Relaxed surfaces of Mo9Mn3C4 (P63/mmc)

Miller indices refer to the conventional cell with roughly a = 7.9 Å, c = 7.8 Å. A slab's termination, or an adsorbate's site, needn't be the most stable one. Unless it was free, the lattice is the bulk crystal's, which may come from another functional.

A (10-10) slab (16 C, 12 Mn and 36 Mo atoms, net moment 0.2 μB), relaxed in r2SCAN with the first 24 atoms held:
64
Lattice="7.707 0 0 0 8.0072 0 0 0 27.734" pbc="T T F"
C 0 4.004 11.313
C 3.854 4.004 11.313
Mn 5.78 1.275 12.038
Mn 5.78 6.732 12.038
Mo 5.78 4.004 12.054
Mn 1.927 0 12.695
Mo 0.553 2.5 12.723
Mo 3.3 2.5 12.723
Mo 0.553 5.507 12.723
Mo 3.3 5.507 12.723
C 1.927 4.004 13.621
Mo 4.378 0 14.113
Mo 7.182 0 14.113
Mo 5.78 2.637 14.366
Mo 5.78 5.37 14.366
C 0 2.002 14.725
C 3.854 2.002 14.725
C 0 6.005 14.725
C 3.854 6.005 14.725
Mo 1.927 1.367 15.085
Mo 1.927 6.64 15.085
Mo 0.525 4.004 15.337
Mo 3.329 4.004 15.337
C 5.78 0 15.83
Mo 4.415 4.004 7.642
Mo 7.146 4.004 7.642
Mo 5.78 1.319 7.697
C 0.043 1.941 7.728
C 3.81 1.941 7.728
C 0.043 6.066 7.728
C 3.81 6.066 7.728
Mo 5.78 6.689 7.697
Mo 1.927 2.627 8.205
Mo 1.927 5.38 8.205
Mo 0.572 0 8.476
Mo 3.281 0 8.476
C 5.78 4.004 9.21
Mo 4.388 2.454 9.879
Mo 7.173 2.454 9.879
Mo 4.388 5.553 9.879
Mo 7.173 5.553 9.879
Mn 5.78 0 9.96
Mo 1.927 4.004 10.544
Mn 1.927 1.301 10.59
Mn 1.927 6.706 10.59
Mo 4.422 1.505 16.722
Mo 7.139 1.505 16.722
Mo 4.422 6.502 16.722
Mo 7.139 6.502 16.722
Mn 5.78 4.004 16.887
Mo 1.927 0 17.296
Mn 1.927 2.73 17.434
Mn 1.927 5.278 17.434
C 3.869 0 18.097
C 7.692 0 18.097
Mo 5.78 0 18.897
Mn 5.78 2.616 19.13
Mn 5.78 5.391 19.13
Mo 0.602 1.406 19.436
Mo 3.251 1.406 19.436
Mo 0.602 6.601 19.436
Mo 3.251 6.601 19.436
Mn 1.927 4.004 19.738
C 1.927 0 20.233
